Relaxed structures from a DFT study of these cases:
- an O dangling bond (backed by two Al) with added H near the interface of amorphous Al2O3 on monolayer MoS2
- an O dangling bond (backed by two Al) near the interface of amorphous Al2O3 on monolayer MoS2

They can include metastable forms and reference structures, such as a clean host or a free molecule. Learned potentials proposed many of the starting structures, and made any amorphous part.

A periodic cell (Al60H9Mo16O94S32, charge +1), relaxed in r2SCAN+rVV10:
211
Lattice="12.6898 0 0 0 10.9897 0 0 0 19.6064" pbc="T T T"
S 3.633 1.672 1.531
S 6.801 1.669 1.532
S 9.97 1.668 1.54
S 5.213 4.412 1.531
S 8.384 4.415 1.528
S 11.566 4.415 1.527
S 0.46 7.163 1.509
S 3.641 7.152 1.521
S 6.801 7.16 1.535
S 9.962 7.171 1.526
S 2.06 9.905 1.54
S 5.224 9.908 1.53
S 8.384 9.91 1.534
S 11.525 9.911 1.548
S 0.428 1.681 1.607
S 2.035 4.412 1.556
Mo 11.544 0.744 3.112
Mo 2.05 0.757 3.092
Mo 5.216 0.752 3.089
Mo 8.381 0.75 3.092
Mo 0.451 3.52 3.125
Mo 3.631 3.499 3.098
Mo 6.8 3.5 3.092
Mo 9.975 3.51 3.089
Mo 5.216 6.238 3.091
Mo 8.387 6.244 3.086
Mo 2.047 6.254 3.08
Mo 11.561 6.256 3.069
Mo 0.441 8.988 3.073
Mo 3.646 8.978 3.082
Mo 6.806 8.995 3.093
Mo 9.963 8.996 3.102
S 3.634 1.662 4.643
S 9.963 1.679 4.647
S 11.549 4.454 4.636
S 0.456 7.165 4.634
S 3.632 7.156 4.647
S 6.802 7.159 4.648
S 9.977 7.16 4.641
S 2.038 9.885 4.599
S 5.216 9.909 4.648
S 0.455 1.669 4.665
S 6.797 1.668 4.653
S 2.051 4.438 4.66
S 5.216 4.41 4.655
S 8.388 4.415 4.652
S 8.382 9.912 4.661
S 11.56 9.898 4.656
H 1.979 10.676 6.566
H 8.302 7.007 6.755
H 8.988 1.979 7.058
H 3.195 2.332 7.313
O 11.376 3.495 7.327
O 2.224 2.648 7.362
O 2.265 10.926 7.459
O 10.528 9.152 7.621
O 11.643 6.59 7.673
O 8.504 6.905 7.698
O 12.327 0.649 7.809
O 4.692 2.057 7.777
O 0.742 8.903 7.841
O 9.406 1.643 7.857
O 6.649 4.561 8.005
O 1.063 5.347 8.033
Al 11.194 2.005 8.139
O 3.864 4.813 8.089
Al 11.994 4.896 8.077
Al 1.311 1.328 8.225
Al 10.214 7.558 8.156
Al 11.978 9.878 8.174
Al 0.762 7.149 8.267
O 2.719 7.581 8.3
Al 5.252 3.618 8.39
Al 2.219 4.092 8.436
Al 2.511 9.384 8.439
O 4.531 9.901 8.428
Al 7.122 6.082 8.596
O 5.617 7.149 8.581
Al 5.133 0.623 8.68
Al 3.959 6.437 8.755
O 6.799 1.083 9.118
O 0.486 2.756 9.246
Al 8.511 1.397 9.391
Al 5.524 8.743 9.362
O 2.351 1.122 9.664
O 11.564 4.836 9.817
O 10.873 1.907 9.919
O 10.1 7.226 9.869
O 0.242 7.312 9.99
O 11.987 9.899 9.964
O 2.634 3.808 10.137
O 9.343 0.037 10.15
O 5.252 3.411 10.194
O 2.148 9.663 10.213
O 7.599 6.194 10.304
O 6.881 9.357 10.254
O 4.843 0.56 10.501
O 3.698 6.186 10.521
Al 1.664 2.433 10.626
O 8.007 2.566 10.639
Al 11.78 3.277 10.614
Al 11.524 6.398 10.706
Al 11.182 0.266 10.802
Al 0.555 8.867 10.846
Al 3.12 0.141 10.926
Al 6.183 1.936 10.858
O 4.645 8.585 10.885
Al 4.005 4.48 11.103
Al 8.231 10.105 11.096
Al 8.936 7.145 11.294
O 0.122 0.804 11.472
Al 3.422 7.578 11.636
Al 5.642 9.942 11.743
O 0.48 3.225 11.822
Al 6.838 5.615 11.778
O 9.169 8.828 11.833
O 7.056 0.18 12.009
O 10.566 3.54 11.999
Al 8.843 3.131 12.052
O 10.262 6.253 12.082
O 2.575 1.661 12.158
O 12.589 5.718 12.22
O 1.766 8.002 12.152
O 5.312 4.985 12.298
O 12.086 8.5 12.331
O 3.899 10.352 12.41
O 10.581 10.839 12.499
O 5.84 2.282 12.633
O 2.866 4.378 12.631
O 7.701 4.315 12.674
O 7.751 6.798 12.73
Al 0.697 1.65 12.867
Al 10.533 9.122 13.019
Al 1.002 4.459 13.073
Al 10.946 4.948 13.07
Al 0.463 7.19 13.114
O 8.823 1.829 13.212
O 6.201 9.024 13.196
H 1.063 10.185 13.187
O 4.004 7.14 13.317
Al 7.084 1.257 13.623
Al 3.206 2.725 13.611
Al 10.309 1.058 13.714
Al 6.084 3.828 13.693
O 1.412 10.894 13.767
Al 3.268 10.822 13.901
Al 3.393 5.602 14.018
O 12.028 1.513 14.116
O 1.466 2.845 14.126
Al 8.112 5.738 14.101
O 1.563 5.889 14.131
Al 4.937 8.361 14.19
O 12.191 4.353 14.282
O 9.645 4.81 14.292
O 4.326 3.896 14.492
O 9.466 8.666 14.47
O 12.113 7.175 14.648
O 3.685 1.31 14.695
O 6.872 2.626 14.823
O 6.557 5.266 14.804
Al 7.5 9.154 14.771
O 6.948 10.914 14.812
O 11.723 9.77 14.897
O 3.693 9.496 14.959
Al 0.2 0.009 15.191
O 9.782 0.45 15.226
Al 12.606 2.869 15.402
O 6.053 8.243 15.52
Al 0.077 5.674 15.649
O 8.476 6.577 15.715
O 3.656 5.898 15.811
Al 10.134 7.145 15.763
Al 9.924 4.364 16.021
Al 12.557 8.393 15.989
Al 10.037 9.814 16.032
O 10.827 2.835 16.218
O 1.165 9.66 16.164
O 0.572 1.341 16.274
Al 4.431 4.362 16.265
O 11.029 5.689 16.376
O 8.261 9.638 16.44
Al 4.091 1.466 16.452
O 0.701 4.151 16.469
Al 2.893 9.55 16.542
Al 7.037 2.767 16.59
Al 7.109 5.522 16.598
O 0.987 7.031 16.606
Al 7.079 0.034 16.66
Al 9.864 1.419 16.693
O 3.361 3.04 16.834
O 8.355 4.14 16.768
O 10.912 8.367 16.761
O 5.75 1.334 16.887
O 5.923 4.102 17.051
Al 2.658 6.649 17.118
O 3.028 0.222 17.236
O 8.176 1.453 17.152
Al 5.596 8.09 17.216
O 3.657 8.165 17.34
O 10.636 0.021 17.446
Al 1.981 3.863 17.634
Al 1.397 0.838 17.734
O 6.341 6.655 17.688
O 5.965 9.804 17.704
H 11.353 10.848 18.089
O 2.651 5.324 18.208
H 5.492 10.223 18.433
O 1.536 2.416 18.587
O 0.359 10.818 18.648
H 0.638 10.14 19.265
H 1.034 2.421 19.426

A periodic cell (Al60H9Mo16O94S32, charge +1), relaxed in r2SCAN+rVV10:
211
Lattice="12.6898 0 0 0 10.9897 0 0 0 19.6064" pbc="T T T"
S 3.635 1.635 1.525
S 6.803 1.633 1.526
S 9.971 1.631 1.533
S 2.038 4.375 1.548
S 5.215 4.375 1.525
S 8.386 4.379 1.522
S 11.567 4.379 1.519
S 0.462 7.127 1.502
S 3.643 7.116 1.515
S 6.803 7.124 1.529
S 9.964 7.136 1.519
S 2.061 9.869 1.534
S 5.225 9.872 1.526
S 8.386 9.874 1.528
S 11.528 9.875 1.541
S 0.431 1.643 1.598
Mo 2.052 0.721 3.086
Mo 5.218 0.716 3.084
Mo 8.383 0.714 3.086
Mo 11.547 0.709 3.104
Mo 0.454 3.484 3.116
Mo 3.632 3.463 3.092
Mo 6.803 3.463 3.086
Mo 9.977 3.474 3.081
Mo 2.049 6.217 3.074
Mo 5.218 6.202 3.086
Mo 8.389 6.207 3.08
Mo 11.563 6.22 3.061
Mo 3.648 8.942 3.077
Mo 0.444 8.953 3.067
Mo 6.808 8.958 3.088
Mo 9.965 8.96 3.096
S 3.636 1.626 4.638
S 6.8 1.632 4.647
S 9.966 1.644 4.64
S 5.218 4.373 4.649
S 8.391 4.379 4.645
S 11.552 4.418 4.626
S 0.458 7.129 4.628
S 3.634 7.119 4.642
S 6.805 7.123 4.643
S 9.98 7.124 4.634
S 2.04 9.85 4.596
S 5.218 9.873 4.643
S 11.563 9.864 4.648
S 0.457 1.634 4.657
S 2.051 4.402 4.652
S 8.384 9.876 4.655
H 1.984 10.642 6.57
H 8.332 6.964 6.762
H 8.988 1.947 7.046
H 3.196 2.327 7.3
O 2.226 2.64 7.347
O 11.358 3.53 7.326
O 2.259 10.908 7.462
O 10.507 9.147 7.592
O 11.662 6.607 7.713
O 8.52 6.883 7.71
O 12.316 0.668 7.792
O 4.688 2.037 7.781
O 9.405 1.651 7.863
O 0.722 8.916 7.892
O 6.641 4.553 8.035
Al 11.197 2.04 8.141
O 3.856 4.791 8.087
Al 12.003 4.905 8.098
O 1.072 5.356 8.062
Al 11.944 9.905 8.133
Al 1.314 1.325 8.212
Al 10.216 7.563 8.172
Al 0.768 7.156 8.301
O 2.716 7.587 8.326
Al 5.244 3.597 8.397
Al 2.202 4.066 8.453
Al 2.502 9.39 8.481
O 4.516 9.895 8.46
Al 7.132 6.073 8.611
O 5.623 7.145 8.577
Al 5.112 0.619 8.714
Al 3.964 6.423 8.724
O 6.782 1.079 9.147
O 0.488 2.767 9.212
Al 8.497 1.416 9.394
Al 5.552 8.742 9.358
O 2.355 1.105 9.653
O 11.577 4.848 9.836
O 10.855 1.955 9.915
O 10.121 7.255 9.892
O 11.895 9.947 9.927
O 0.268 7.343 10.041
O 2.624 3.773 10.146
O 9.329 0.075 10.178
O 5.238 3.36 10.195
O 7.624 6.212 10.312
O 6.903 9.36 10.258
O 2.085 9.663 10.265
O 4.837 0.514 10.547
O 3.721 6.135 10.494
Al 1.619 2.399 10.633
O 8 2.589 10.64
Al 11.783 3.291 10.648
Al 11.535 6.405 10.725
Al 11.159 0.33 10.799
Al 0.434 8.971 10.776
Al 6.197 1.919 10.883
O 4.67 8.572 10.88
Al 3.088 0.154 10.967
Al 4.01 4.422 11.1
Al 8.239 10.115 11.125
Al 8.96 7.184 11.328
O 0.143 0.878 11.381
Al 3.603 7.457 11.64
Al 5.618 9.978 11.744
O 0.485 3.233 11.831
Al 6.867 5.62 11.78
O 9.215 8.864 11.874
O 7.046 0.206 12.008
O 10.555 3.561 12.012
O 2.61 1.675 12.137
Al 8.838 3.138 12.058
O 10.286 6.277 12.107
O 12.61 5.725 12.216
O 1.898 7.97 12.245
O 5.331 4.987 12.264
O 12.161 8.514 12.334
O 3.828 10.293 12.431
O 10.626 10.875 12.501
O 5.846 2.3 12.645
O 2.883 4.395 12.633
O 7.714 4.33 12.692
O 7.761 6.816 12.739
H 2.117 8.811 12.687
Al 0.747 1.542 12.893
Al 1.01 4.436 13.085
Al 10.938 4.952 13.093
Al 10.605 9.176 13.091
O 8.818 1.833 13.213
Al 0.417 7.154 13.162
O 6.193 9.054 13.187
O 4.067 7.118 13.345
Al 7.08 1.271 13.642
Al 3.218 2.729 13.617
Al 10.316 1.087 13.722
Al 6.089 3.843 13.702
O 1.429 0.026 13.78
Al 3.174 10.869 13.907
Al 3.392 5.593 14.044
O 12.011 1.565 14.078
O 1.484 2.869 14.129
Al 8.108 5.76 14.119
O 1.566 5.915 14.116
Al 4.938 8.415 14.199
O 12.19 4.373 14.295
O 9.642 4.836 14.316
O 4.333 3.921 14.495
O 9.459 8.675 14.492
O 3.766 1.33 14.673
O 12.074 7.16 14.662
O 6.874 2.642 14.836
O 6.553 5.282 14.809
Al 7.515 9.167 14.79
O 6.957 10.924 14.823
O 3.663 9.506 14.939
O 11.706 9.755 14.854
Al 0.261 10.953 15.091
O 9.786 0.453 15.226
Al 12.601 2.841 15.382
O 6.05 8.271 15.525
Al 0.038 5.65 15.69
O 8.455 6.598 15.734
O 3.632 5.891 15.831
Al 10.114 7.154 15.784
Al 9.91 4.364 16.042
Al 12.542 8.385 15.997
Al 10.03 9.826 16.049
O 1.152 9.625 16.149
O 10.812 2.839 16.217
O 0.509 1.298 16.251
Al 4.419 4.36 16.278
Al 4.094 1.463 16.438
O 11.003 5.695 16.413
O 0.68 4.128 16.476
Al 2.877 9.545 16.523
O 8.256 9.649 16.462
Al 7.033 2.776 16.605
Al 7.093 5.532 16.608
O 0.958 7.009 16.615
Al 7.075 0.044 16.674
Al 9.867 1.418 16.698
O 3.355 3.034 16.83
O 8.341 4.155 16.786
O 10.908 8.378 16.771
O 5.749 1.342 16.905
O 5.914 4.111 17.06
Al 2.633 6.641 17.133
O 3.007 0.221 17.199
O 8.176 1.464 17.157
Al 5.577 8.102 17.217
O 3.636 8.162 17.334
O 10.603 0.014 17.475
Al 1.967 3.843 17.633
Al 1.362 0.814 17.691
O 6.316 6.665 17.691
O 5.948 9.812 17.71
H 11.354 10.841 18.078
O 2.622 5.309 18.218
H 5.472 10.234 18.434
O 1.52 2.383 18.565
O 0.351 10.787 18.632
H 0.642 10.12 19.255
H 1.018 2.379 19.404

A periodic cell (Al60H9Mo16O94S32, charge +1), relaxed in r2SCAN+rVV10:
211
Lattice="12.6898 0 0 0 10.9897 0 0 0 19.6064" pbc="T T T"
S 3.599 1.672 1.498
S 6.767 1.671 1.501
S 9.932 1.669 1.512
S 1.999 4.42 1.512
S 5.182 4.415 1.497
S 8.349 4.418 1.5
S 11.525 4.419 1.496
S 0.419 7.168 1.482
S 3.606 7.156 1.49
S 6.767 7.164 1.506
S 9.925 7.175 1.501
S 2.024 9.906 1.513
S 5.189 9.909 1.501
S 8.348 9.912 1.507
S 11.488 9.914 1.52
S 0.387 1.68 1.576
Mo 2.01 6.258 3.049
Mo 11.523 6.256 3.043
Mo 0.403 8.992 3.046
Mo 11.506 0.747 3.086
Mo 2.014 0.762 3.059
Mo 5.181 0.754 3.057
Mo 8.344 0.753 3.065
Mo 0.413 3.524 3.087
Mo 3.596 3.502 3.059
Mo 6.764 3.501 3.061
Mo 9.938 3.511 3.06
Mo 5.181 6.241 3.06
Mo 8.35 6.246 3.059
Mo 3.611 8.981 3.053
Mo 6.77 8.996 3.066
Mo 9.927 8.998 3.077
S 0.42 1.675 4.634
S 3.6 1.668 4.609
S 6.76 1.671 4.623
S 9.925 1.682 4.622
S 2.014 4.438 4.622
S 5.178 4.411 4.622
S 8.351 4.416 4.622
S 11.514 4.451 4.607
S 0.42 7.167 4.606
S 3.596 7.157 4.616
S 6.765 7.16 4.622
S 9.94 7.161 4.616
S 2.001 9.89 4.567
S 5.18 9.913 4.619
S 8.345 9.915 4.635
S 11.523 9.902 4.631
H 2.063 10.64 6.513
H 8.37 6.923 6.786
H 9.128 2.042 7.097
H 3.266 2.317 7.315
O 2.285 2.607 7.341
O 11.4 3.535 7.324
O 2.335 10.89 7.413
O 11.671 6.606 7.718
O 8.544 6.878 7.739
O 10.552 9.155 7.679
O 12.369 0.635 7.815
O 4.737 2.062 7.824
O 9.516 1.678 7.899
O 0.771 8.913 7.892
O 6.681 4.554 8.021
O 3.871 4.778 8.091
Al 12.016 4.908 8.12
O 1.089 5.346 8.07
Al 1.367 1.283 8.179
Al 11.33 2.066 8.206
O 2.764 7.579 8.211
Al 10.235 7.563 8.211
Al 12.004 9.887 8.211
Al 0.771 7.149 8.294
Al 5.278 3.63 8.425
Al 2.206 4.036 8.445
Al 2.559 9.363 8.398
O 4.621 9.91 8.411
O 5.65 7.134 8.544
Al 7.151 6.066 8.634
Al 5.221 0.624 8.689
Al 3.984 6.422 8.68
O 6.866 1.129 9.137
O 0.514 2.728 9.153
Al 5.632 8.741 9.311
Al 8.588 1.446 9.414
O 2.29 0.964 9.674
O 11.576 4.848 9.858
O 10.103 7.238 9.924
O 10.912 1.957 9.969
O 0.27 7.306 10.028
O 12.044 9.922 10.011
O 2.643 3.686 10.121
O 9.406 0.074 10.182
O 6.973 9.384 10.206
O 5.299 3.521 10.252
O 2.319 9.409 10.257
O 3.582 6.248 10.441
O 7.558 6.225 10.36
O 4.887 0.606 10.497
Al 1.578 2.326 10.626
O 8.044 2.607 10.661
Al 11.746 3.327 10.729
Al 11.229 0.308 10.83
Al 11.522 6.414 10.776
O 4.777 8.563 10.838
Al 6.227 1.989 10.872
Al 0.497 8.849 10.933
Al 3.199 0.186 10.969
Al 3.936 4.52 11.072
Al 8.286 10.13 11.104
Al 3.206 7.886 11.187
O 0.184 0.895 11.404
Al 8.924 7.16 11.351
Al 5.699 9.93 11.724
O 0.497 3.237 11.828
Al 6.759 5.679 11.842
O 9.178 8.848 11.887
O 7.08 0.187 12.006
O 2.627 1.624 12.134
Al 8.815 3.174 12.108
O 10.543 3.559 12.07
O 10.224 6.227 12.124
O 1.737 8.02 12.211
O 12.56 5.689 12.253
O 12.017 8.38 12.32
O 5.172 5.175 12.408
O 3.93 10.295 12.393
O 10.651 10.843 12.52
O 5.871 2.308 12.643
O 2.893 4.297 12.584
O 7.615 4.337 12.683
O 7.736 6.82 12.784
Al 0.76 1.541 12.927
Al 1.042 4.433 13.094
Al 10.947 4.961 13.132
Al 0.467 7.134 13.149
Al 10.563 9.127 13.074
O 8.821 1.831 13.223
O 6.259 9.019 13.17
O 3.883 7.33 13.284
H 2.978 7.688 13.435
Al 7.094 1.241 13.636
Al 3.236 2.69 13.611
Al 10.318 1.072 13.724
O 1.415 0.027 13.795
Al 6.083 3.797 13.784
Al 3.594 5.523 13.849
Al 3.151 10.826 13.834
O 1.687 5.901 14.022
O 12.004 1.567 14.089
O 1.494 2.85 14.132
Al 8.102 5.745 14.136
Al 4.976 8.487 14.185
O 12.209 4.374 14.336
O 9.613 4.785 14.325
O 4.331 3.861 14.518
O 9.477 8.624 14.509
O 3.792 1.262 14.615
O 12.156 7.126 14.683
O 6.559 5.251 14.824
Al 7.56 9.137 14.786
O 6.985 10.887 14.818
O 6.891 2.592 14.857
O 3.671 9.509 14.914
O 11.713 9.738 14.901
Al 0.272 10.931 15.112
O 9.791 0.438 15.231
Al 12.585 2.824 15.394
O 6.074 8.265 15.508
O 3.803 5.999 15.612
Al 0.005 5.626 15.726
O 8.437 6.564 15.764
Al 10.071 7.154 15.85
Al 12.563 8.353 15.993
Al 9.87 4.344 16.06
Al 10.076 9.82 16.06
O 10.797 2.832 16.235
O 1.172 9.589 16.16
O 0.515 1.284 16.265
Al 4.12 1.405 16.368
Al 4.287 4.417 16.395
O 10.971 5.683 16.422
O 0.65 4.109 16.522
Al 2.898 9.537 16.504
O 8.294 9.62 16.463
Al 6.996 2.74 16.627
Al 7.046 5.482 16.617
O 1.007 6.946 16.629
Al 7.1 0.01 16.672
Al 9.859 1.403 16.705
O 3.314 2.914 16.743
O 8.305 4.124 16.815
O 10.934 8.353 16.796
O 5.755 1.289 16.897
Al 2.738 6.634 16.907
O 5.851 4.074 17.04
O 3.032 0.189 17.189
O 8.173 1.438 17.173
Al 5.596 8.082 17.197
O 3.668 8.149 17.285
O 10.615 0.009 17.486
Al 1.994 3.75 17.564
Al 1.399 0.792 17.687
O 6.294 6.635 17.694
O 5.982 9.778 17.71
O 2.986 5.155 17.813
H 11.386 10.856 18.071
H 5.486 10.213 18.414
O 1.556 2.36 18.581
O 0.363 10.796 18.637
H 0.629 10.055 19.183
H 0.999 2.366 19.386

A periodic cell (Al60H9Mo16O94S32, charge -1), relaxed in r2SCAN+rVV10:
211
Lattice="12.6898 0 0 0 10.9897 0 0 0 19.6064" pbc="T T T"
S 3.442 1.707 1.516
S 6.604 1.707 1.508
S 9.775 1.705 1.513
S 1.838 4.442 1.542
S 5.014 4.449 1.515
S 8.186 4.453 1.503
S 11.373 4.45 1.503
S 0.27 7.197 1.487
S 3.444 7.189 1.511
S 6.601 7.198 1.517
S 9.769 7.208 1.501
S 1.875 9.937 1.524
S 5.026 9.941 1.518
S 8.187 9.945 1.51
S 11.341 9.948 1.515
S 0.239 1.718 1.58
Mo 11.367 6.291 3.045
Mo 0.25 9.027 3.049
Mo 1.857 0.79 3.071
Mo 5.025 0.788 3.071
Mo 8.184 0.787 3.066
Mo 11.354 0.78 3.083
Mo 3.434 3.533 3.084
Mo 6.606 3.535 3.072
Mo 9.778 3.55 3.062
Mo 0.253 3.554 3.107
Mo 1.851 6.285 3.065
Mo 5.021 6.275 3.078
Mo 8.191 6.281 3.063
Mo 3.449 9.015 3.076
Mo 6.612 9.03 3.077
Mo 9.773 9.036 3.072
S 0.261 1.704 4.644
S 3.443 1.694 4.625
S 6.607 1.705 4.632
S 9.768 1.716 4.614
S 5.023 4.444 4.64
S 1.851 4.469 4.647
S 8.194 4.453 4.628
S 11.347 4.489 4.617
S 0.259 7.203 4.612
S 3.434 7.188 4.637
S 6.612 7.195 4.634
S 9.786 7.2 4.613
S 1.836 9.925 4.588
S 5.026 9.947 4.636
S 11.367 9.938 4.629
S 8.194 9.95 4.637
H 1.934 10.62 6.629
H 8.354 7.187 6.79
H 9.191 1.665 6.956
H 3.304 2.446 7.281
O 2.33 2.725 7.337
O 11.469 3.545 7.311
O 2.359 10.953 7.433
O 10.624 9.213 7.64
O 4.847 2.205 7.706
O 11.683 6.639 7.667
O 8.547 7.041 7.726
O 12.453 0.685 7.806
O 9.583 1.591 7.832
O 0.834 8.96 7.849
O 6.67 4.726 7.912
O 1.116 5.412 8.031
Al 11.324 2.052 8.15
O 3.874 4.932 8.129
Al 12.05 4.954 8.091
Al 1.438 1.379 8.202
Al 10.289 7.626 8.196
Al 12.081 9.922 8.214
Al 5.285 3.786 8.343
Al 0.854 7.212 8.304
O 7.049 0.594 8.382
O 2.776 7.651 8.367
Al 5.328 0.684 8.473
Al 2.238 4.136 8.482
Al 2.617 9.464 8.534
O 4.55 9.97 8.507
Al 7.154 6.205 8.599
O 5.655 7.26 8.655
Al 4.003 6.529 8.877
Al 8.467 1.135 9.174
O 0.6 2.827 9.178
Al 5.585 8.853 9.459
O 2.467 1.191 9.628
O 11.629 4.869 9.825
O 10.989 1.921 9.905
O 10.16 7.253 9.892
O 0.301 7.351 9.994
O 12.089 9.9 9.992
O 9.425 0.011 10.147
O 5.06 0.914 10.239
O 5.337 3.662 10.161
O 2.685 3.86 10.174
O 7.652 6.198 10.295
O 2.27 9.746 10.307
O 6.981 9.364 10.362
O 7.887 2.326 10.469
Al 1.694 2.446 10.633
Al 11.833 3.303 10.633
O 3.774 6.293 10.636
Al 11.595 6.439 10.749
Al 11.291 0.287 10.792
Al 3.392 0.33 10.887
Al 6.083 2.21 10.91
Al 0.676 8.88 10.929
O 4.727 8.669 10.997
Al 4.002 4.59 11.173
Al 8.371 10.096 11.181
Al 8.987 7.121 11.311
O 0.219 0.878 11.378
Al 6.889 5.55 11.75
O 0.521 3.235 11.805
Al 8.837 2.982 11.878
O 10.541 3.503 11.927
Al 3.518 7.678 11.866
O 9.25 8.779 11.895
Al 5.831 9.862 11.92
O 2.666 1.735 12.089
O 10.293 6.2 12.074
O 7.219 0.044 12.183
O 12.611 5.674 12.239
O 1.776 7.869 12.151
O 5.38 4.935 12.339
O 12.095 8.393 12.3
O 4.352 10.862 12.355
O 7.752 4.198 12.522
O 10.674 10.802 12.471
O 5.898 2.274 12.66
O 2.901 4.372 12.683
O 7.797 6.725 12.719
Al 0.858 1.471 12.877
Al 10.941 4.873 13.042
O 8.885 1.784 13.149
Al 1.024 4.394 13.085
Al 0.479 7.137 13.127
H 3.601 9.006 13.096
Al 10.632 9.092 13.058
O 6.274 8.883 13.321
O 4.098 6.925 13.467
Al 7.149 1.193 13.644
Al 3.262 2.644 13.631
Al 10.38 1.028 13.68
Al 6.149 3.799 13.702
O 1.578 10.954 13.745
Al 3.363 10.673 13.807
O 12.084 1.477 14.049
O 1.516 2.814 14.118
Al 3.37 5.49 14.123
Al 8.168 5.755 14.126
O 1.545 5.811 14.205
Al 4.853 8.344 14.234
O 12.183 4.282 14.265
O 9.653 4.778 14.286
O 4.38 3.834 14.528
O 9.563 8.591 14.505
O 3.755 1.243 14.682
O 12.126 7.129 14.666
O 6.954 2.581 14.825
O 6.652 5.197 14.808
Al 7.446 9.089 14.819
O 11.806 9.727 14.884
O 6.942 10.869 14.861
Al 0.395 10.896 15.049
O 9.805 0.388 15.176
O 3.87 9.611 15.174
Al 12.644 2.778 15.34
Al 0.106 5.607 15.634
O 6.022 8.149 15.573
O 8.521 6.559 15.743
Al 10.2 7.116 15.741
O 3.619 5.755 15.932
Al 9.959 4.312 16.004
Al 12.6 8.352 15.989
Al 10.069 9.761 16.013
O 0.573 1.246 16.225
O 10.84 2.771 16.181
O 1.219 9.595 16.232
Al 4.462 4.245 16.296
Al 4.098 1.364 16.426
O 0.711 4.069 16.445
O 11.057 5.636 16.376
O 8.28 9.583 16.444
Al 9.881 1.359 16.641
Al 7.075 2.715 16.592
Al 7.159 5.48 16.61
O 0.99 6.97 16.638
Al 2.945 9.52 16.628
Al 7.087 10.971 16.683
O 8.402 4.097 16.79
O 10.965 8.334 16.777
O 5.763 1.288 16.914
O 3.385 2.956 16.886
O 8.203 1.398 17.149
O 5.971 4.053 17.064
Al 2.635 6.566 17.2
O 3.031 0.188 17.334
Al 5.599 8.016 17.258
O 3.655 8.08 17.421
O 10.595 10.962 17.46
Al 1.97 3.785 17.625
Al 1.36 0.758 17.695
O 6.389 6.595 17.734
O 5.997 9.735 17.761
H 11.382 10.853 18.028
O 2.542 5.249 18.31
H 5.472 10.183 18.434
O 1.465 2.341 18.566
O 0.317 10.817 18.715
H 0.448 9.885 18.891
H 0.896 2.37 19.356
